Relaxed structures: Cmcm InI(111) on Fd-3m Si(111)

2 cells of InI(111) on 7 of Si(111), with [10-1] along [1-21]; the film is strained by +2.9% and −1.7% in the plane and −0.6% along its normal. The learned potential PET-MAD placed the film on the substrate, for up to three pairs of terminations. DFT then relaxed up to 6 Å on each side of the interface, with the rest of the substrate held and the rest of the film rigid, and the same atoms of each slab alone.

The interface (7 H, 28 I, 28 In and 112 Si atoms), relaxed in r2SCAN+rVV10:
175
Lattice="0 6.6516 0 -13.441 -3.3258 0 0 0 60.48" pbc="T T F"
H -13.43 -3.32 6.763
H -11.509 0.006 6.763
H -7.669 0.006 6.763
H -3.829 0.006 6.763
H -9.589 3.332 6.763
H -5.749 3.332 6.763
H -1.909 3.332 6.763
Si -13.432 -3.322 8.257
Si -11.512 0.004 8.257
Si -7.672 0.004 8.257
Si -3.832 0.004 8.257
Si -9.592 3.33 8.257
Si -5.752 3.33 8.257
Si -1.911 3.33 8.257
Si -11.513 -2.215 9.013
Si -13.433 1.111 9.013
Si -9.593 1.111 9.013
Si -5.753 1.111 9.013
Si -1.913 1.111 9.013
Si -7.673 4.437 9.013
Si -3.833 4.437 9.013
Si -11.512 -2.214 11.362
Si -13.432 1.112 11.362
Si -9.591 1.112 11.362
Si -5.751 1.112 11.362
Si -1.911 1.112 11.362
Si -7.671 4.438 11.362
Si -3.831 4.438 11.362
Si -13.431 -1.106 12.142
Si -9.591 -1.106 12.142
Si -5.751 -1.106 12.142
Si -11.511 2.22 12.142
Si -7.671 2.22 12.142
Si -3.831 2.22 12.142
Si -1.911 5.546 12.142
Si -9.601 -1.109 14.489
Si -5.76 -1.109 14.489
Si -11.521 2.217 14.489
Si -7.681 2.217 14.489
Si -3.84 2.217 14.489
Si 0 2.217 14.489
Si -1.92 5.543 14.489
Si -11.521 0 15.272
Si -7.681 0 15.272
Si -3.84 0 15.272
Si 0 0 15.272
Si -9.601 3.326 15.272
Si -5.76 3.326 15.272
Si -1.92 3.326 15.272
Si -11.521 0 17.624
Si -7.681 0 17.624
Si -3.84 0 17.624
Si 0 0 17.624
Si -9.601 3.326 17.624
Si -5.76 3.326 17.624
Si -1.92 3.326 17.624
Si -11.521 -2.217 18.408
Si -9.601 1.109 18.408
Si -5.76 1.109 18.408
Si -1.92 1.109 18.408
Si -7.681 4.434 18.408
Si -3.84 4.434 18.408
Si 0 4.434 18.408
Si -11.521 -2.217 20.76
Si -9.601 1.109 20.76
Si -5.76 1.109 20.76
Si -1.92 1.109 20.76
Si -7.681 4.434 20.76
Si -3.84 4.434 20.76
Si 0 4.434 20.76
Si -9.601 -1.109 21.544
Si -5.76 -1.109 21.544
Si -11.521 2.217 21.544
Si -7.681 2.217 21.544
Si -3.84 2.217 21.544
Si 0 2.217 21.544
Si -1.92 5.543 21.544
Si -9.601 -1.109 23.895
Si -5.76 -1.109 23.895
Si -11.521 2.217 23.895
Si -7.681 2.217 23.895
Si -3.84 2.217 23.895
Si 0 2.217 23.895
Si -1.92 5.543 23.895
Si -11.521 0 24.679
Si -7.681 0 24.679
Si -3.84 0 24.679
Si 0 0 24.679
Si -9.601 3.326 24.679
Si -5.76 3.326 24.679
Si -1.92 3.326 24.679
Si -11.528 0.001 27.032
Si -7.693 -0.001 27.02
Si -3.84 -0.019 27.032
Si -0.005 0.003 27.024
Si -9.604 3.327 27.033
Si -5.752 3.332 27.039
Si -1.937 3.331 27.045
Si -11.528 -2.217 27.813
Si -9.611 1.108 27.817
Si -5.767 1.099 27.774
Si -1.922 1.105 27.805
Si -7.683 4.438 27.804
Si -0.005 4.442 27.808
Si -3.842 4.435 27.889
Si -5.728 1.049 30.108
Si -11.482 -2.184 30.174
Si -9.602 1.041 30.181
Si -1.968 1.056 30.151
Si -7.692 4.49 30.152
Si -0.047 4.466 30.169
Si -3.856 4.435 30.277
Si -7.657 2.225 30.744
Si -0.034 2.213 30.815
Si -11.515 2.224 30.864
Si -3.86 2.188 30.964
Si -9.596 -1.131 31.09
Si -5.792 -1.12 31.059
Si -1.922 5.539 31.076
I -7.536 2.298 33.294
I -0.131 2.421 33.342
In -4.199 1.244 33.415
I -11.455 2.361 33.414
In -6.198 -0.922 33.768
In -1.831 6.052 33.802
In -9.589 -1.192 33.879
I -3.899 3.857 34.646
In -7.801 -0.462 36.53
In -1.286 1.042 36.762
I -0.484 4.541 36.836
I -7.277 3.086 36.959
I -11.485 -2.137 37.466
I -4.63 -0.269 37.603
In -10.792 1.039 37.717
In -4.15 2.98 37.843
In -8.784 2.79 39.943
In -2.064 4.453 39.943
I -8.141 -0.5 40.074
I -1.42 1.163 40.074
I -12.327 1.167 40.735
I -5.607 2.829 40.735
In -11.685 -2.12 40.86
In -4.964 -0.457 40.86
In -9.683 -0.627 43.188
In -2.962 1.036 43.188
I -9.039 2.734 43.318
I -2.319 4.397 43.318
I -13.226 -2.251 43.979
I -6.505 -0.588 43.979
In -12.583 1.115 44.105
In -5.863 2.778 44.105
In -10.581 2.607 46.432
In -3.861 4.27 46.432
I -9.938 -0.683 46.562
I -3.217 0.98 46.562
I -7.404 2.647 47.223
I -0.683 4.309 47.223
In -6.761 -0.639 47.349
In -0.041 1.023 47.349
In -11.521 -0.849 49.735
In -4.8 0.814 49.735
I -10.832 2.477 49.826
I -4.111 4.14 49.826
I -8.294 -0.886 50.498
I -1.574 0.777 50.498
In -7.673 2.454 50.701
In -0.953 4.117 50.701
In -12.191 2.377 52.794
In -5.471 4.04 52.794
I -11.726 -0.973 53.043
I -5.006 0.69 53.043
In -8.489 -0.876 53.726
In -1.768 0.787 53.726
I -9.144 2.358 53.666
I -2.424 4.021 53.666

The strained slab of Cmcm InI(111) alone (28 I and 28 In atoms), relaxed in r2SCAN+rVV10:
56
Lattice="0 6.6516 0 -13.441 -3.3258 0 0 0 33.6" pbc="T T F"
In -7.054 2.988 6.719
In -0.328 4.655 6.715
I -13.127 -1.882 6.784
I -6.409 -0.223 6.78
I -10.53 1.444 7.407
I -3.815 3.104 7.407
In -10.068 -1.928 7.656
In -3.348 -0.273 7.656
In -7.87 -0.327 9.736
In -1.15 1.337 9.734
I -7.244 2.997 9.958
I -0.522 4.66 9.96
I -11.434 -2.025 10.623
I -4.714 -0.364 10.625
In -10.731 1.29 10.722
In -4.012 2.95 10.723
In -8.786 2.755 13.102
In -2.066 4.418 13.102
I -8.143 -0.536 13.232
I -1.422 1.127 13.232
I -12.329 1.131 13.893
I -5.609 2.794 13.893
In -11.687 -2.155 14.019
In -4.966 -0.492 14.019
In -9.684 -0.663 16.346
In -2.964 1 16.346
I -9.041 2.699 16.477
I -2.321 4.361 16.477
I -13.228 -2.287 17.138
I -6.507 -0.624 17.138
In -12.585 1.079 17.263
In -5.865 2.742 17.263
In -10.583 2.572 19.59
In -3.863 4.235 19.59
I -9.94 -0.719 19.721
I -3.219 0.944 19.721
I -7.406 2.611 20.382
I -0.685 4.274 20.382
In -6.763 -0.675 20.508
In -0.043 0.988 20.508
In -11.523 -0.884 22.893
In -4.802 0.779 22.893
I -10.833 2.441 22.985
I -4.113 4.104 22.985
I -8.296 -0.922 23.657
I -1.576 0.741 23.657
In -7.675 2.418 23.86
In -0.955 4.081 23.86
In -12.193 2.342 25.953
In -5.472 4.005 25.953
I -11.728 -1.008 26.202
I -5.008 0.655 26.202
I -9.146 2.322 26.824
I -2.425 3.985 26.824
In -8.49 -0.912 26.885
In -1.77 0.751 26.885
